Relaxed surfaces of HfSiRu2 (Fm-3m)

Miller indices refer to the conventional cell with roughly a = 6.1 Å. A slab's termination, or an adsorbate's site, needn't be the most stable one. Unless it was free, the lattice is the bulk crystal's, which may come from another functional.

A (110) slab (7 Hf, 14 Ru and 7 Si atoms), relaxed in r2SCAN:
28
Lattice="4.3459 0 0 0 6.146 0 0 0 28.0376" pbc="T T F"
Hf 0 0 7.375
Ru 2.173 1.617 7.603
Si 0 3.073 7.568
Ru 2.173 4.529 7.603
Si 2.173 0 9.559
Ru 0 1.499 9.642
Ru 0 4.647 9.642
Hf 2.173 3.073 9.712
Hf 0 0 11.827
Ru 2.173 1.53 11.86
Si 0 3.073 11.861
Ru 2.173 4.615 11.86
Si 2.173 0 14.019
Ru 0 1.533 14.019
Hf 2.173 3.073 14.019
Ru 0 4.613 14.019
Hf 0 0 16.21
Ru 2.173 1.53 16.177
Si 0 3.073 16.177
Ru 2.173 4.615 16.177
Hf 2.173 3.073 18.325
Ru 0 1.499 18.395
Ru 0 4.647 18.395
Si 2.173 0 18.479
Ru 2.173 1.617 20.435
Ru 2.173 4.529 20.435
Si 0 3.073 20.469
Hf 0 0 20.663

A (331) slab (16 Hf, 32 Ru and 16 Si atoms), relaxed in r2SCAN:
64
Lattice="8.6917 0 0 2.1729 9.4716 0 0 0 26.2799" pbc="T T F"
Si 4.332 2.846 7.792
Ru 2.333 1.412 8.012
Ru 6.352 1.44 8.001
Hf 2.162 9.308 8.186
Hf 6.527 9.321 8.156
Ru 4.329 7.808 8.702
Ru 8.711 7.848 8.718
Si 2.195 6.461 8.986
Si 6.497 6.463 8.985
Ru 4.343 4.989 9.256
Ru 8.693 5.178 9.354
Hf 2.103 3.54 9.453
Hf 6.585 3.544 9.453
Ru 8.695 1.906 9.904
Ru 4.346 1.965 10.017
Si 2.188 0.48 10.272
Si 6.508 0.502 10.267
Ru 2.178 8.49 10.668
Ru 6.513 8.506 10.678
Hf 4.346 6.964 11.076
Hf 8.69 6.999 11.111
Ru 2.179 5.467 11.395
Ru 6.512 5.468 11.4
Si 4.354 3.977 11.648
Si 8.684 3.984 11.644
Ru 2.167 2.521 12.001
Ru 6.523 2.53 12.01
Hf 8.694 1.047 12.406
Hf 4.342 1.041 12.46
Ru 4.34 9 12.765
Ru 8.697 9.026 12.774
Si 2.193 7.475 13.142
Si 6.499 7.48 13.138
Ru 8.686 5.929 13.505
Ru 4.352 5.955 13.514
Hf 2.176 4.443 13.82
Hf 6.517 4.437 13.874
Ru 4.352 2.963 14.278
Ru 8.688 2.954 14.27
Si 2.165 1.507 14.632
Si 6.526 1.5 14.636
Ru 0.006 0.015 14.88
Ru 4.34 0.017 14.884
Hf 4.345 7.992 15.204
Hf 8.693 7.956 15.168
Ru 2.179 6.449 15.602
Ru 6.514 6.466 15.612
Si 4.331 5.003 16.008
Si 8.703 4.981 16.013
Ru 2.173 3.518 16.263
Ru 6.516 3.578 16.375
Hf 4.415 1.943 16.827
Hf 8.626 1.94 16.827
Ru 6.517 0.305 16.926
Ru 2.176 0.495 17.024
Si 2.195 8.492 17.295
Si 6.497 8.494 17.294
Ru 4.362 7.148 17.578
Ru 8.672 7.107 17.562
Hf 2.165 5.634 18.124
Hf 6.53 5.647 18.094
Ru 8.858 4.044 18.279
Ru 4.185 4.071 18.268
Si 2.187 2.638 18.488

A (100) slab (10 Hf, 20 Ru and 10 Si atoms), relaxed in r2SCAN:
40
Lattice="6.146 0 0 0 6.146 0 0 0 30.3649" pbc="T T F"
Ru 1.536 1.536 7.756
Ru 1.536 4.609 7.756
Hf 6.029 0 8.905
Hf 3.19 3.073 8.905
Si 2.918 0 9.114
Si 0.155 3.073 9.114
Ru 4.609 1.536 10.54
Ru 4.609 4.609 10.54
Ru 1.536 1.536 10.567
Ru 1.536 4.609 10.567
Hf 3.08 0 12.108
Si 6.14 0 12.1
Si 3.079 3.073 12.1
Hf 6.138 3.073 12.108
Ru 1.536 1.536 13.643
Ru 4.609 1.536 13.647
Ru 1.536 4.609 13.643
Ru 4.609 4.609 13.647
Hf 0.002 0 15.182
Si 3.071 0 15.182
Si 0.002 3.073 15.182
Hf 3.071 3.073 15.182
Ru 1.536 1.536 16.722
Ru 4.609 1.536 16.718
Ru 1.536 4.609 16.722
Ru 4.609 4.609 16.718
Hf 3.08 0 18.257
Si 6.14 0 18.265
Si 3.079 3.073 18.265
Hf 6.138 3.073 18.257
Ru 1.536 1.536 19.798
Ru 4.609 1.536 19.825
Ru 1.536 4.609 19.798
Ru 4.609 4.609 19.825
Si 2.918 0 21.251
Si 0.155 3.073 21.251
Hf 6.029 0 21.46
Hf 3.19 3.073 21.46
Ru 1.536 1.536 22.609
Ru 1.536 4.609 22.609

A (210) slab (16 Hf, 32 Ru and 16 Si atoms), relaxed in r2SCAN:
64
Lattice="6.146 0 0 0 13.7428 0 0 0 25.9942" pbc="T T F"
Hf 0 13.665 7.544
Si 3.073 13.506 7.756
Ru 1.572 11.703 8.34
Ru 4.574 11.703 8.34
Ru 1.511 4.756 8.361
Ru 4.635 4.756 8.361
Hf 3.073 2.777 8.676
Hf 0 9.507 8.765
Si 3.073 9.65 8.943
Si 0 2.867 8.963
Ru 1.516 0.726 9.5
Ru 4.63 0.726 9.5
Ru 1.655 7.604 9.596
Ru 4.491 7.604 9.596
Si 3.073 5.472 10.177
Hf 0 5.575 10.217
Si 0 12.314 10.222
Hf 3.073 12.377 10.344
Ru 1.565 3.414 10.896
Ru 4.581 3.414 10.896
Ru 1.497 10.282 10.927
Ru 4.649 10.282 10.927
Si 0 8.23 11.529
Hf 0 1.376 11.603
Si 3.073 1.404 11.629
Hf 3.073 8.245 11.651
Ru 1.536 6.171 12.304
Ru 4.61 6.171 12.304
Ru 1.524 13.06 12.342
Ru 4.622 13.06 12.342
Si 0 4.145 12.951
Hf 3.073 4.139 12.979
Hf 0 10.978 13.016
Si 3.073 10.972 13.044
Ru 1.549 2.057 13.653
Ru 4.597 2.057 13.653
Ru 1.537 8.946 13.69
Ru 4.609 8.946 13.69
Hf 0 6.872 14.343
Hf 3.073 -0.001 14.391
Si 0 13.713 14.365
Si 3.073 6.887 14.466
Ru 1.576 4.835 15.068
Ru 4.57 4.835 15.068
Ru 1.508 11.703 15.099
Ru 4.638 11.703 15.099
Hf 0 2.74 15.651
Si 3.073 2.803 15.772
Hf 3.073 9.542 15.778
Si 0 9.645 15.817
Ru 1.418 7.513 16.398
Ru 4.728 7.513 16.398
Ru 1.557 0.649 16.494
Ru 4.589 0.649 16.494
Si 3.073 12.25 17.031
Si 0 5.467 17.052
Hf 3.073 5.61 17.229
Hf 0 12.34 17.319
Ru 1.562 10.361 17.633
Ru 4.584 10.361 17.633
Ru 1.501 3.414 17.654
Ru 4.645 3.414 17.654
Si 0 1.611 18.238
Hf 3.073 1.452 18.45
